Relaxed point defects in Mo2Si5ReGe (I4mm)

Each is one defect in a periodic cell, named by the atoms that it adds and removes. Nearby atoms may have rearranged, and its site needn't be the most stable one. Unless it was free, the lattice is the bulk crystal's, which may come from another functional.

One interstitial H atom (Ge4HMo8Re4Si20), relaxed in r2SCAN with the lattice free:
37
Lattice="-6.4407 -0.0028 -0.0012 -0.0028 -6.4535 0.001 -1.6073 1.6108 11.8098" pbc="T T T"
Mo -6.441 -6.452 0.021
Mo -6.429 -3.223 0.003
Mo -3.236 -3.222 0.01
Mo -3.222 0.002 0.026
H -1.611 -3.223 0.845
Si -1.612 -4.955 1.317
Si -4.834 -4.834 1.273
Si -4.834 -1.612 1.274
Si -1.608 -1.488 1.317
Si -6.414 -3.227 2.563
Si -3.245 -3.222 2.592
Si -6.402 0.003 2.605
Si -3.26 0.002 2.621
Re -4.867 -4.784 3.877
Re -1.572 -4.771 3.865
Re -4.875 -1.665 3.876
Re -1.561 -1.674 3.865
Si -3.211 0.004 5.143
Si -6.447 -3.225 5.191
Si -3.215 -3.219 5.164
Si -6.452 0.003 5.157
Si -4.832 -4.836 6.463
Si -1.609 -4.832 6.465
Si -4.833 -1.614 6.463
Si -1.606 -1.615 6.465
Mo -6.44 -3.227 7.735
Mo -3.223 -3.225 7.73
Mo -6.441 0.006 7.724
Mo -3.22 0.007 7.721
Si -4.833 -4.839 9.026
Si -1.611 -4.837 9.025
Si -4.829 -1.609 9.023
Si -1.612 -1.607 9.023
Ge -6.439 -3.228 10.425
Ge -3.222 -3.236 10.419
Ge -6.438 0.003 10.421
Ge -3.22 0.013 10.414
